Relaxed structures from a DFT study of the coincidence interface of Cu(111) with two sheets of 2H-MoS2

They can include metastable forms and reference structures, such as a clean host or a free molecule. Learned potentials proposed many of the starting structures, and made any amorphous part.

A slab (Cu76Mo24S48), relaxed in r2SCAN+rVV10 with the first 12 atoms held:
148
Lattice="-10.0695 4.3602 0 1.2587 -10.9005 0 0 0 29.9667" pbc="T T F"
S -2.099 -9.44 23.99
S 1.048 -9.077 23.99
S -7.134 -7.26 23.99
S -3.987 -6.896 23.99
S -0.84 -6.533 23.99
S -5.875 -4.353 23.99
S -2.728 -3.99 23.99
S 0.419 -3.626 23.99
S -7.763 -1.81 23.99
S -4.616 -1.446 23.99
S -1.469 -1.083 23.99
S -6.504 1.097 23.99
Cu -0.421 -10.167 6.179
Cu -4.193 -7.971 6.187
Cu -1.673 -7.978 6.187
Cu 0.849 -7.997 6.172
Cu -7.969 -5.816 6.187
Cu -5.451 -5.806 6.216
Cu -2.94 -5.803 6.216
Cu -0.423 -5.812 6.175
Cu -6.702 -3.637 6.187
Cu -4.198 -3.63 6.216
Cu -1.695 -3.631 6.187
Cu -7.965 -1.454 6.154
Cu -0.435 -1.45 6.172
Cu -5.449 -1.445 6.175
Cu -2.948 -1.445 6.187
Cu -9.242 0.731 6.154
Cu -6.711 0.744 6.154
Cu -4.193 0.748 6.172
Cu -7.977 2.919 6.175
Cu -2.935 -8.691 8.22
Cu -0.412 -8.708 8.213
Cu -6.704 -6.536 8.245
Cu -1.682 -6.523 8.245
Cu -7.955 -4.366 8.22
Cu -0.435 -4.358 8.203
Cu -9.223 -2.18 8.192
Cu -6.702 -2.183 8.203
Cu -4.204 -2.18 8.245
Cu -1.7 -2.182 8.22
Cu -7.973 0.007 8.165
Cu -5.454 0.018 8.192
Cu -2.947 0.012 8.213
Cu -0.421 -0.003 8.213
Cu -9.242 2.183 8.192
Cu -6.711 2.203 8.203
Cu -4.195 -6.524 8.276
Cu -5.448 -4.359 8.276
Cu -2.947 -4.356 8.276
Cu -1.678 -9.422 10.242
Cu 0.853 -9.45 10.242
Cu -7.966 -2.91 10.233
Cu -0.433 -2.9 10.233
Cu -9.234 -0.712 10.198
Cu -6.719 -0.725 10.198
Cu -1.696 -0.728 10.242
Cu -7.965 1.459 10.198
Cu -5.449 1.471 10.233
Cu -5.438 -7.27 10.321
Cu -2.927 -7.243 10.326
Cu -0.414 -7.238 10.255
Cu -6.705 -5.097 10.326
Cu -1.679 -5.06 10.321
Cu -5.473 -2.909 10.321
Cu -2.958 -2.898 10.326
Cu -4.219 -0.725 10.255
Cu -9.215 3.624 10.255
Cu -4.197 -5.08 10.375
Cu -0.421 -10.167 12.227
Cu 0.832 -7.993 12.243
Cu -7.997 -1.436 12.204
Cu -0.423 -1.438 12.243
Cu -9.211 0.75 12.204
Cu -6.711 0.708 12.204
Cu -4.188 0.732 12.243
Cu -1.614 -7.985 12.319
Cu -8.004 -5.863 12.319
Cu -0.366 -5.758 12.311
Cu -5.524 -1.423 12.311
Cu -2.972 -1.391 12.319
Cu -7.958 2.843 12.311
Cu -4.143 -8.039 12.36
Cu -5.465 -5.86 12.405
Cu -2.887 -5.788 12.405
Cu -6.786 -3.646 12.36
Cu -4.238 -3.591 12.405
Cu -1.66 -3.554 12.36
S -3.795 -8.674 14.622
S -0.658 -8.337 14.59
S -8.787 -6.516 14.59
S 0.6 -5.457 14.592
S -7.511 -3.631 14.622
S -1.285 -2.934 14.622
S -6.268 -0.738 14.592
S -3.145 -0.386 14.59
S -8.18 1.856 14.592
S -5.645 -6.14 14.677
S -2.555 -5.804 14.677
S -4.391 -3.296 14.677
Mo 1.045 -9.069 16.185
Mo -7.133 -7.248 16.207
Mo -0.851 -6.538 16.207
Mo 0.418 -3.627 16.178
Mo -7.762 -1.81 16.178
Mo -4.607 -1.453 16.207
Mo -1.462 -1.084 16.185
Mo -6.504 1.098 16.178
Mo -3.362 1.454 16.185
Mo -3.992 -6.895 16.252
Mo -5.871 -4.349 16.252
Mo -2.727 -3.995 16.252
S 1.249 -10.881 17.744
S -0.637 -8.363 17.744
S -9.436 -1.079 17.738
S -6.301 -0.717 17.738
S -3.133 -0.355 17.744
S -8.181 1.818 17.738
S -5.682 -6.175 17.801
S -2.505 -5.818 17.801
S -7.579 -3.61 17.76
S -4.403 -3.246 17.801
S -1.232 -2.885 17.76
S -5.037 2.156 17.76
S -2.099 -9.44 20.875
S 1.048 -9.077 20.875
S -7.134 -7.26 20.875
S -3.987 -6.897 20.875
S -0.839 -6.534 20.875
S -5.875 -4.353 20.875
S -2.728 -3.989 20.875
S 0.419 -3.627 20.874
S -7.763 -1.809 20.874
S -4.616 -1.445 20.875
S -1.469 -1.083 20.875
S -6.505 1.097 20.874
Mo 1.258 -10.893 22.433
Mo -3.777 -8.713 22.433
Mo -0.63 -8.35 22.433
Mo -5.665 -6.17 22.432
Mo -2.518 -5.807 22.432
Mo 0.628 -5.443 22.433
Mo -7.553 -3.626 22.433
Mo -4.406 -3.263 22.432
Mo -1.259 -2.9 22.433
Mo -6.294 -0.719 22.433
Mo -3.148 -0.356 22.433
Mo -8.182 1.824 22.433

A slab (Cu76Mo24S48), relaxed in r2SCAN+rVV10 with the first 12 atoms held:
148
Lattice="-10.0695 4.3602 0 1.2587 -10.9005 0 0 0 29.9667" pbc="T T F"
S -3.951 -6.944 23.99
S -0.804 -6.581 23.99
S -8.986 -4.764 23.99
S -5.839 -4.401 23.99
S -2.692 -4.038 23.99
S -7.727 -1.858 23.99
S -4.58 -1.494 23.99
S -1.433 -1.131 23.99
S -9.615 0.686 23.99
S -6.468 1.049 23.99
S -3.321 1.413 23.99
S -8.356 3.593 23.99
Cu -7.519 -1.501 6.143
Cu -4.993 -1.493 6.143
Cu -6.263 0.691 6.143
Cu 0.039 -10.206 6.165
Cu -3.739 -8.027 6.179
Cu -1.221 -8.024 6.184
Cu -7.511 -5.862 6.165
Cu -4.992 -5.862 6.184
Cu -2.482 -5.854 6.207
Cu 0.027 -5.857 6.179
Cu -8.77 -3.677 6.165
Cu -6.247 -3.686 6.154
Cu -3.735 -3.68 6.179
Cu -1.234 -3.677 6.184
Cu -2.482 -1.488 6.165
Cu 0.025 -1.495 6.165
Cu -8.792 0.682 6.154
Cu -3.737 0.702 6.154
Cu -7.523 2.863 6.165
Cu -2.479 -8.743 8.219
Cu 0.038 -8.746 8.213
Cu -6.247 -6.591 8.213
Cu -7.503 -4.407 8.193
Cu -4.985 -4.413 8.219
Cu 0.017 -4.407 8.219
Cu -8.78 -2.221 8.198
Cu -6.25 -2.229 8.163
Cu -3.739 -2.224 8.198
Cu -1.238 -2.226 8.213
Cu -7.528 -0.044 8.163
Cu -4.997 -0.029 8.163
Cu -2.484 -0.026 8.193
Cu -8.788 2.13 8.193
Cu -6.256 2.143 8.198
Cu -10.034 4.319 8.198
Cu -3.733 -6.581 8.258
Cu -1.228 -6.574 8.258
Cu -2.486 -4.408 8.258
Cu -8.768 -5.115 10.228
Cu -5.008 -2.961 10.233
Cu -7.512 -2.939 10.205
Cu -8.783 -0.753 10.233
Cu -6.258 -0.768 10.161
Cu -3.751 -0.767 10.205
Cu -1.239 -0.767 10.228
Cu -7.512 1.404 10.205
Cu -4.984 1.412 10.233
Cu -8.769 3.58 10.228
Cu -1.217 -9.471 10.254
Cu -4.981 -7.325 10.291
Cu -2.471 -7.306 10.339
Cu 0.041 -7.283 10.291
Cu -6.247 -5.142 10.254
Cu -3.745 -5.139 10.339
Cu -1.231 -5.118 10.339
Cu -2.507 -2.955 10.291
Cu 0.017 -2.951 10.254
Cu 0.064 -10.217 12.24
Cu -7.534 -5.879 12.24
Cu -7.497 -1.461 12.203
Cu -5.039 -1.494 12.203
Cu 0.022 -1.468 12.24
Cu -6.239 0.652 12.203
Cu -8.732 -3.654 12.268
Cu -6.305 -3.68 12.258
Cu -2.522 -1.467 12.268
Cu -3.713 0.649 12.258
Cu -8.758 0.729 12.258
Cu -7.521 2.818 12.268
Cu -3.716 -8.109 12.357
Cu -1.154 -8.048 12.359
Cu -5.046 -5.908 12.359
Cu -2.482 -5.854 12.402
Cu 0.087 -5.796 12.357
Cu -3.818 -3.659 12.357
Cu -1.247 -3.608 12.359
S -3.737 -8.714 14.623
S -0.632 -8.374 14.623
S -5.589 -6.197 14.623
S 0.621 -5.512 14.623
S -7.52 -3.675 14.571
S -4.331 -3.338 14.623
S -1.226 -2.992 14.623
S -6.258 -0.768 14.563
S -3.11 -0.406 14.571
S -8.146 1.778 14.571
S -10.034 4.319 14.555
S -2.482 -5.854 14.68
Mo -3.951 -6.936 16.235
Mo -0.811 -6.585 16.235
Mo -8.992 -4.767 16.169
Mo -5.838 -4.396 16.191
Mo -2.685 -4.042 16.235
Mo -7.731 -1.86 16.164
Mo -4.576 -1.497 16.164
Mo -1.428 -1.136 16.169
Mo -9.611 0.683 16.191
Mo -6.468 1.054 16.164
Mo -3.326 1.411 16.191
Mo -8.355 3.6 16.169
S -7.531 -3.671 17.725
S -6.258 -0.768 17.713
S -3.108 -0.418 17.725
S -8.137 1.786 17.725
S -10.034 4.319 17.719
S -0.59 -8.425 17.755
S -5.655 -6.208 17.755
S -2.482 -5.854 17.802
S -4.384 -3.294 17.754
S -1.203 -2.93 17.755
S -9.383 -1.128 17.754
S -5.008 2.119 17.754
S -3.951 -6.945 20.876
S -0.804 -6.581 20.876
S -8.985 -4.765 20.875
S -5.839 -4.401 20.875
S -2.692 -4.037 20.876
S -7.726 -1.858 20.875
S -4.58 -1.494 20.875
S -1.433 -1.13 20.875
S -9.615 0.686 20.875
S -6.469 1.049 20.875
S -3.322 1.412 20.875
S -8.357 3.592 20.875
Mo -0.594 -8.398 22.433
Mo -5.629 -6.218 22.433
Mo -2.482 -5.854 22.433
Mo -7.517 -3.674 22.433
Mo -4.371 -3.311 22.433
Mo -1.224 -2.947 22.433
Mo -9.405 -1.131 22.433
Mo -6.258 -0.768 22.433
Mo -3.112 -0.404 22.433
Mo -8.146 1.776 22.433
Mo -5 2.139 22.433
Mo -10.034 4.319 22.433

A slab (Cu76Mo24S48), relaxed in r2SCAN+rVV10 with the first 12 atoms held:
148
Lattice="-10.0695 4.3602 0 1.2587 -10.9005 0 0 0 29.9667" pbc="T T F"
S -2.003 -9.455 23.99
S -7.037 -7.275 23.99
S -3.891 -6.911 23.99
S -0.744 -6.548 23.99
S -8.925 -4.731 23.99
S -5.779 -4.368 23.99
S -2.632 -4.005 23.99
S -7.667 -1.824 23.99
S -4.52 -1.461 23.99
S -1.373 -1.098 23.99
S -9.555 0.719 23.99
S -6.408 1.082 23.99
Cu -1.837 -9.458 6.154
Cu 0.689 -9.446 6.164
Cu -5.624 -7.279 6.187
Cu -3.105 -7.279 6.17
Cu -0.576 -7.266 6.175
Cu -6.869 -5.087 6.18
Cu -4.354 -5.101 6.182
Cu -1.831 -5.101 6.197
Cu -8.122 -2.9 6.186
Cu -5.602 -2.914 6.184
Cu -3.08 -2.929 6.181
Cu -0.567 -2.924 6.208
Cu -9.383 -0.731 6.218
Cu -6.869 -0.733 6.206
Cu -4.347 -0.745 6.17
Cu -1.823 -0.744 6.167
Cu -8.133 1.441 6.218
Cu -5.623 1.438 6.178
Cu -9.385 3.623 6.193
Cu -4.371 -8.012 8.211
Cu -1.84 -8.001 8.186
Cu 0.687 -7.984 8.203
Cu -8.131 -5.818 8.213
Cu -5.622 -5.826 8.216
Cu -3.092 -5.832 8.22
Cu -1.817 -3.653 8.246
Cu -6.867 -3.626 8.217
Cu -4.34 -3.647 8.215
Cu -5.607 -1.457 8.229
Cu -3.078 -1.474 8.199
Cu -0.568 -1.474 8.236
Cu -4.358 0.712 8.188
Cu -1.828 0.718 8.176
Cu -0.567 -5.818 8.252
Cu -8.128 -1.449 8.265
Cu -9.383 0.715 8.29
Cu -6.88 0.717 8.261
Cu -8.139 2.888 8.256
Cu -3.101 -8.729 10.21
Cu -0.57 -8.727 10.196
Cu -4.363 -6.56 10.241
Cu -8.13 -4.358 10.236
Cu -5.611 -4.363 10.236
Cu -4.342 -2.182 10.241
Cu -3.092 -0.01 10.193
Cu -0.592 -0.021 10.241
Cu -6.894 -6.558 10.273
Cu -1.814 -6.563 10.262
Cu 0.698 -6.551 10.317
Cu -3.075 -4.385 10.267
Cu -6.863 -2.167 10.294
Cu -1.836 -2.204 10.285
Cu -5.611 0.014 10.281
Cu -6.883 2.177 10.319
Cu -0.567 -4.384 10.353
Cu -8.125 0 10.369
Cu -9.404 2.165 10.352
Cu -1.827 -9.453 12.181
Cu 0.669 -9.47 12.218
Cu -3.085 -7.285 12.235
Cu -6.875 -5.084 12.244
Cu -4.364 -5.107 12.239
Cu -0.55 -7.349 12.315
Cu -5.629 -7.216 12.324
Cu -8.072 -2.951 12.338
Cu -5.576 -2.915 12.268
Cu -3.134 -2.943 12.293
Cu -4.33 -0.705 12.251
Cu -1.897 -0.731 12.274
Cu -5.574 1.51 12.332
Cu -1.856 -5.168 12.355
Cu -0.641 -2.935 12.396
Cu -9.365 -0.78 12.411
Cu -6.803 -0.709 12.382
Cu -8.137 1.491 12.411
Cu -9.456 3.662 12.352
S -3.69 -8.751 14.604
S -0.512 -8.329 14.596
S -8.669 -6.582 14.617
S -5.549 -6.217 14.591
S -2.375 -5.789 14.617
S -7.46 -3.617 14.602
S -4.282 -3.267 14.581
S -6.224 -0.733 14.647
S -3.021 -0.384 14.586
S -1.101 -2.92 14.664
S -9.327 -1.065 14.684
S -8.075 1.778 14.684
Mo -1.983 -9.455 16.168
Mo -7.007 -7.281 16.222
Mo -3.866 -6.91 16.184
Mo -0.725 -6.538 16.22
Mo -8.905 -4.734 16.182
Mo -5.76 -4.371 16.175
Mo -2.612 -3.994 16.21
Mo -7.655 -1.827 16.236
Mo -4.506 -1.463 16.186
Mo -1.347 -1.099 16.205
Mo -6.391 1.076 16.235
Mo -9.532 0.72 16.273
S -3.639 -8.719 17.748
S -0.517 -8.38 17.741
S -5.531 -6.172 17.745
S -7.433 -3.669 17.75
S -4.308 -3.277 17.741
S -3.04 -0.363 17.736
S -8.695 -6.539 17.757
S -2.415 -5.816 17.759
S -1.167 -2.899 17.791
S -9.331 -1.115 17.808
S -6.165 -0.748 17.778
S -8.05 1.822 17.808
S -2.002 -9.455 20.874
S -7.037 -7.274 20.875
S -3.89 -6.912 20.875
S -0.744 -6.549 20.875
S -8.925 -4.731 20.874
S -5.778 -4.368 20.875
S -2.632 -4.005 20.875
S -7.666 -1.825 20.875
S -4.519 -1.461 20.875
S -1.373 -1.097 20.875
S -9.554 0.719 20.875
S -6.407 1.082 20.875
Mo -3.68 -8.728 22.433
Mo -0.534 -8.365 22.433
Mo -8.715 -6.548 22.433
Mo -5.568 -6.185 22.433
Mo -2.422 -5.821 22.433
Mo -7.457 -3.641 22.433
Mo -4.31 -3.278 22.433
Mo -1.163 -2.914 22.432
Mo -9.345 -1.098 22.432
Mo -6.198 -0.735 22.433
Mo -3.051 -0.371 22.433
Mo -8.086 1.809 22.432

A slab (Cu69Mo24S48), relaxed in r2SCAN+rVV10 with the first 12 atoms held:
141
Lattice="-10.0695 4.3602 0 1.2587 -10.9005 0 0 0 29.9667" pbc="T T F"
S 1.049 -9.083 23.99
S -3.986 -6.903 23.99
S -0.839 -6.539 23.99
S -5.874 -4.359 23.99
S -2.727 -3.996 23.99
S 0.419 -3.633 23.99
S -7.762 -1.816 23.99
S -4.615 -1.453 23.99
S -1.469 -1.089 23.99
S -6.503 1.091 23.99
S -3.357 1.454 23.99
S -8.391 3.634 23.99
Cu -2.737 -9.099 6.41
Cu -0.22 -9.086 6.439
Cu -6.512 -6.887 6.41
Cu -3.986 -6.903 6.388
Cu -1.462 -6.909 6.427
Cu -5.243 -4.714 6.427
Cu -2.709 -4.723 6.41
Cu -3.978 -2.55 6.439
Cu -1.458 -2.538 6.416
Cu -2.729 -0.374 6.416
Cu -0.219 -0.355 6.416
Cu -9.019 1.828 6.439
Cu -6.512 1.815 6.427
Cu -7.773 -4.705 6.462
Cu -0.189 -4.723 6.462
Cu -9.017 -2.54 6.508
Cu -6.507 -2.54 6.508
Cu -7.762 -0.367 6.508
Cu -5.255 -0.38 6.462
Cu -5.255 -7.607 8.417
Cu -2.741 -7.649 8.417
Cu -3.962 -5.452 8.417
Cu 1.034 -9.81 8.472
Cu -0.235 -7.651 8.492
Cu -1.451 -5.463 8.459
Cu -6.501 -5.427 8.459
Cu -5.214 -3.281 8.492
Cu -2.692 -3.278 8.457
Cu -0.203 -3.256 8.472
Cu -3.978 -1.102 8.472
Cu -1.469 -1.089 8.474
Cu -7.768 1.123 8.492
Cu -5.265 1.082 8.459
Cu -2.752 1.065 8.457
Cu -9.031 3.306 8.457
Cu -7.755 -3.263 8.557
Cu -9.019 -1.098 8.557
Cu -6.512 -1.086 8.557
Cu -1.567 -8.381 10.504
Cu -4.047 -8.326 10.459
Cu -2.723 -6.244 10.459
Cu -7.742 -6.089 10.522
Cu -5.188 -6.139 10.459
Cu -3.915 -4.069 10.504
Cu -1.403 -4.058 10.522
Cu -9.066 -3.974 10.523
Cu -5.241 -1.866 10.523
Cu -2.713 -1.859 10.522
Cu -0.18 -1.782 10.522
Cu -4.072 0.338 10.522
Cu -8.979 0.393 10.523
Cu -1.514 0.374 10.522
Cu -7.734 2.642 10.504
Cu -0.23 -6.242 10.578
Cu -6.436 -3.981 10.578
Cu -6.55 0.415 10.578
Cu -7.762 -1.816 10.706
Cu -0.389 -8.99 12.486
Cu -6.403 -6.6 12.474
Cu -2.516 -4.962 12.474
Cu 0.062 -4.794 12.495
Cu -7.837 -4.451 12.495
Cu -3.977 -2.744 12.486
Cu -1.372 -2.614 12.511
Cu -5.442 -0.563 12.495
Cu -2.837 -0.41 12.511
Cu -0.197 -0.244 12.511
Cu -4.299 1.754 12.474
Cu -8.851 1.926 12.486
S -3.726 -8.735 14.59
S -0.613 -8.392 14.634
S -5.703 -6.212 14.59
S -2.529 -5.761 14.59
S 0.596 -5.408 14.588
S -7.572 -3.683 14.588
S -4.383 -3.237 14.634
S -6.241 -0.718 14.588
S -8.221 1.821 14.634
S -1.273 -2.861 14.72
S -3.101 -0.372 14.72
S -0.032 -0.034 14.72
Mo -7.762 -1.816 16.137
Mo -2.091 -9.441 16.231
Mo -3.986 -6.903 16.158
Mo -0.845 -6.533 16.164
Mo -9.016 -4.724 16.23
Mo -5.877 -4.368 16.164
Mo -2.736 -3.992 16.231
Mo 0.416 -3.637 16.23
Mo -4.617 -1.448 16.23
Mo -6.495 1.093 16.164
Mo -8.39 3.625 16.231
Mo -1.469 -1.089 16.319
S -3.796 -8.704 17.738
S -5.641 -6.167 17.738
S -2.521 -5.837 17.738
S -7.529 -3.606 17.728
S -9.429 -1.122 17.728
S -6.328 -0.719 17.728
S -0.627 -8.326 17.766
S -8.78 -6.52 17.826
S -4.433 -3.282 17.766
S -1.258 -2.943 17.826
S -3.18 -0.345 17.826
S -8.157 1.8 17.766
S -2.098 -9.445 20.875
S 1.049 -9.082 20.875
S -3.986 -6.903 20.875
S -0.839 -6.539 20.875
S -5.875 -4.36 20.875
S -2.728 -3.997 20.875
S 0.42 -3.634 20.875
S -7.762 -1.816 20.875
S -4.617 -1.453 20.875
S -1.469 -1.089 20.875
S -6.503 1.091 20.875
S -8.39 3.634 20.875
Mo 1.259 -10.899 22.432
Mo -0.63 -8.356 22.433
Mo -5.664 -6.176 22.433
Mo -2.518 -5.813 22.433
Mo 0.629 -5.45 22.433
Mo -7.552 -3.632 22.433
Mo -4.406 -3.27 22.433
Mo -1.259 -2.906 22.432
Mo -6.294 -0.726 22.433
Mo -3.147 -0.362 22.432
Mo -8.181 1.817 22.433
Mo -5.035 2.181 22.433

A slab (Cu69Mo24S48), relaxed in r2SCAN+rVV10 with the first 12 atoms held:
141
Lattice="-10.0695 4.3602 0 1.2587 -10.9005 0 0 0 29.9667" pbc="T T F"
S 1.049 -9.084 23.99
S -3.986 -6.904 23.99
S -0.839 -6.54 23.99
S -5.874 -4.36 23.99
S -2.727 -3.997 23.99
S 0.42 -3.634 23.99
S -7.762 -1.817 23.99
S -4.615 -1.453 23.99
S -1.468 -1.09 23.99
S -6.503 1.09 23.99
S -3.356 1.453 23.99
S -8.391 3.634 23.99
Cu 0.945 -10.726 6.433
Cu -2.842 -8.573 6.443
Cu -0.319 -8.562 6.417
Cu -6.615 -6.36 6.441
Cu -4.102 -6.379 6.408
Cu -1.582 -6.383 6.41
Cu -7.88 -4.182 6.431
Cu -5.363 -4.178 6.407
Cu -2.831 -4.192 6.39
Cu -0.308 -4.191 6.443
Cu -9.134 -2.01 6.447
Cu -4.09 -2.008 6.425
Cu -1.557 -2.011 6.426
Cu -2.824 0.162 6.436
Cu -6.62 -1.997 6.461
Cu -7.868 0.171 6.503
Cu -5.353 0.167 6.483
Cu -9.115 2.349 6.48
Cu -6.614 2.337 6.486
Cu -2.853 -7.117 8.438
Cu -4.102 -4.913 8.4
Cu -1.587 -4.935 8.426
Cu -2.814 -2.743 8.427
Cu -1.569 -9.287 8.469
Cu 0.938 -9.274 8.482
Cu -5.363 -7.087 8.463
Cu -0.336 -7.12 8.457
Cu -6.619 -4.879 8.465
Cu -7.874 -2.736 8.487
Cu -5.349 -2.72 8.458
Cu -0.31 -2.749 8.491
Cu -9.143 -0.574 8.501
Cu -4.063 -0.564 8.479
Cu -1.556 -0.567 8.482
Cu -6.597 -0.549 8.537
Cu -5.362 1.617 8.53
Cu -9.13 3.824 8.484
Cu -7.875 1.616 8.555
Cu -2.894 -5.645 10.437
Cu -4.072 -3.502 10.431
Cu -0.313 -10.025 10.529
Cu -4.146 -7.789 10.547
Cu -1.653 -7.829 10.52
Cu -0.396 -5.658 10.497
Cu -7.832 -5.575 10.534
Cu -5.338 -5.597 10.458
Cu -1.592 -3.543 10.505
Cu -9.157 -3.43 10.526
Cu -2.798 -1.366 10.525
Cu -7.881 -1.261 10.525
Cu -5.288 -1.26 10.548
Cu -0.267 -1.325 10.538
Cu -4.101 0.876 10.519
Cu -7.838 3.107 10.526
Cu -6.539 -3.391 10.586
Cu -9.15 0.841 10.596
Cu -6.615 0.902 10.676
Cu 1.03 -10.727 12.512
Cu -2.991 -8.659 12.486
Cu -0.415 -8.527 12.512
Cu -1.82 -6.336 12.467
Cu -6.464 -6.23 12.473
Cu -7.871 -3.997 12.511
Cu -4.084 -2.312 12.482
Cu -1.44 -2.178 12.491
Cu -9.251 -1.82 12.487
Cu -6.606 -1.652 12.512
Cu -2.853 0.014 12.494
Cu -8.91 2.334 12.501
S -3.727 -8.721 14.597
S -5.704 -6.17 14.592
S -2.471 -5.828 14.584
S -4.39 -3.231 14.579
S -1.273 -2.857 14.619
S -9.432 -1.128 14.626
S -6.314 -0.773 14.593
S -8.226 1.848 14.587
S 1.225 -10.867 14.718
S -0.601 -8.374 14.722
S -7.58 -3.665 14.683
S -3.133 -0.318 14.679
Mo -6.512 1.091 16.143
Mo -7.138 -7.263 16.211
Mo -3.987 -6.895 16.151
Mo -0.835 -6.534 16.228
Mo -5.859 -4.354 16.187
Mo -2.727 -3.991 16.166
Mo 0.413 -3.631 16.175
Mo -7.761 -1.819 16.22
Mo -4.623 -1.445 16.194
Mo -2.104 -9.432 16.255
Mo -9.019 -4.723 16.303
Mo -1.479 -1.084 16.254
S -3.826 -8.697 17.734
S -5.645 -6.171 17.736
S -2.544 -5.804 17.734
S -4.391 -3.264 17.737
S -6.295 -0.695 17.741
S -8.174 1.8 17.728
S -0.648 -8.331 17.828
S -7.505 -3.62 17.796
S -1.263 -2.936 17.754
S -9.437 -1.068 17.766
S -3.175 -0.366 17.796
S -10.056 4.335 17.823
S 1.049 -9.084 20.875
S -3.986 -6.904 20.874
S -0.84 -6.539 20.875
S -5.873 -4.361 20.875
S -2.727 -3.997 20.874
S 0.42 -3.633 20.875
S -7.762 -1.816 20.875
S -4.616 -1.454 20.875
S -1.469 -1.091 20.875
S -6.503 1.09 20.875
S -3.358 1.453 20.875
S -8.39 3.633 20.875
Mo -0.63 -8.357 22.432
Mo -5.664 -6.177 22.433
Mo -2.518 -5.814 22.433
Mo 0.629 -5.45 22.433
Mo -7.552 -3.633 22.432
Mo -4.405 -3.27 22.433
Mo -1.259 -2.907 22.433
Mo -6.294 -0.727 22.433
Mo -3.147 -0.364 22.433
Mo 0 0 22.432
Mo -8.181 1.817 22.433
Mo -5.035 2.18 22.433

A slab (Cu71Mo24S48), relaxed in r2SCAN+rVV10 with the first 12 atoms held:
143
Lattice="-10.0695 4.3602 0 1.2587 -10.9005 0 0 0 29.9667" pbc="T T F"
S -3.981 -6.912 23.99
S -0.834 -6.549 23.99
S -9.016 -4.732 23.99
S -5.869 -4.368 23.99
S -2.722 -4.005 23.99
S -7.757 -1.825 23.99
S -4.61 -1.462 23.99
S -1.463 -1.098 23.99
S -9.645 0.718 23.99
S -6.498 1.082 23.99
S -3.352 1.445 23.99
S -8.386 3.625 23.99
Cu -7.736 -1.091 6.339
Cu -5.217 -1.1 6.334
Cu -9.002 1.106 6.341
Cu -6.469 1.094 6.314
Cu -0.17 -9.803 6.437
Cu -3.934 -7.625 6.352
Cu -1.411 -7.62 6.396
Cu -7.729 -5.456 6.436
Cu -5.205 -5.46 6.391
Cu -2.686 -5.442 6.373
Cu -0.177 -5.435 6.369
Cu -8.982 -3.274 6.42
Cu -6.475 -3.29 6.384
Cu -3.959 -3.277 6.366
Cu -1.451 -3.26 6.367
Cu -2.707 -1.088 6.381
Cu -0.192 -1.076 6.403
Cu -3.942 1.093 6.356
Cu -7.731 3.276 6.367
Cu -7.738 0.379 8.337
Cu -5.217 0.353 8.342
Cu -2.665 -8.357 8.391
Cu -6.441 -6.197 8.443
Cu -3.921 -6.186 8.418
Cu -1.425 -6.152 8.417
Cu -5.209 -4.013 8.417
Cu -2.708 -3.989 8.429
Cu -0.195 -3.959 8.398
Cu -8.992 -1.787 8.403
Cu -6.485 -1.826 8.373
Cu -3.981 -1.832 8.402
Cu -1.462 -1.813 8.422
Cu -2.71 0.356 8.427
Cu -6.448 2.542 8.352
Cu -8.995 2.558 8.401
Cu 1.087 -10.535 8.487
Cu -0.161 -8.354 8.482
Cu -7.728 -4.006 8.467
Cu -7.773 -2.541 10.449
Cu -6.494 -0.353 10.359
Cu -4.006 -0.364 10.438
Cu -8.998 -0.28 10.412
Cu -5.17 1.784 10.373
Cu -7.699 1.858 10.377
Cu -1.426 -9.125 10.505
Cu -5.151 -6.973 10.473
Cu -7.675 -6.889 10.519
Cu -2.615 -6.942 10.469
Cu -0.134 -6.878 10.471
Cu -6.474 -4.774 10.481
Cu -3.957 -4.769 10.485
Cu -1.437 -4.674 10.469
Cu -5.28 -2.581 10.455
Cu -2.751 -2.524 10.484
Cu -0.178 -2.454 10.473
Cu -1.466 -0.333 10.477
Cu -8.985 -4.731 10.622
Cu -6.43 1.121 12.337
Cu -3.724 -7.822 12.433
Cu -0.114 -5.339 12.445
Cu -6.686 -3.388 12.447
Cu -5.345 -1.137 12.417
Cu -7.762 -1.014 12.381
Cu -8.901 1.342 12.432
Cu -1.176 -7.705 12.458
Cu -5.235 -5.626 12.459
Cu -2.632 -5.513 12.481
Cu -4.057 -3.324 12.482
Cu -1.434 -3.149 12.482
Cu -2.828 -0.985 12.451
Cu -0.231 -0.846 12.46
S -3.775 -8.682 14.568
S -0.651 -8.326 14.566
S -5.63 -6.15 14.616
S 0.602 -5.46 14.619
S -7.481 -3.634 14.572
S -6.24 -0.748 14.585
S -3.112 -0.411 14.615
S -0.001 -0.062 14.569
S -8.208 1.78 14.585
S -2.52 -5.779 14.703
S -4.344 -3.287 14.703
S -1.274 -2.953 14.704
Mo -9.005 -4.735 16.12
Mo -3.347 1.446 16.147
Mo -3.982 -6.907 16.216
Mo -0.835 -6.558 16.217
Mo -5.86 -4.364 16.216
Mo -7.743 -1.833 16.167
Mo -4.588 -1.46 16.224
Mo -1.447 -1.102 16.214
Mo -9.637 0.705 16.221
Mo -6.493 1.081 16.16
Mo -8.38 3.621 16.157
Mo -2.712 -4.009 16.303
S -0.604 -8.404 17.711
S -8.777 -6.521 17.715
S -7.573 -3.646 17.72
S -6.297 -0.725 17.734
S -8.149 1.818 17.732
S -5.02 2.148 17.725
S -5.675 -6.196 17.754
S -2.505 -5.862 17.812
S -4.421 -3.264 17.813
S -1.215 -2.897 17.813
S -9.408 -1.122 17.758
S -3.126 -0.343 17.753
S -3.982 -6.913 20.874
S -0.833 -6.55 20.874
S -9.016 -4.732 20.874
S -5.87 -4.369 20.874
S -2.722 -4.005 20.874
S -7.756 -1.825 20.874
S -4.61 -1.46 20.874
S -1.463 -1.097 20.874
S -9.644 0.718 20.874
S -6.498 1.082 20.874
S -3.351 1.446 20.874
S -8.387 3.625 20.874
Mo -0.624 -8.365 22.433
Mo -5.659 -6.185 22.433
Mo -2.512 -5.822 22.432
Mo -7.547 -3.642 22.433
Mo -4.401 -3.278 22.432
Mo -1.253 -2.915 22.432
Mo -9.435 -1.099 22.433
Mo -6.288 -0.735 22.433
Mo -3.142 -0.371 22.433
Mo -8.176 1.808 22.433
Mo -5.03 2.172 22.433
Mo -10.064 4.352 22.433
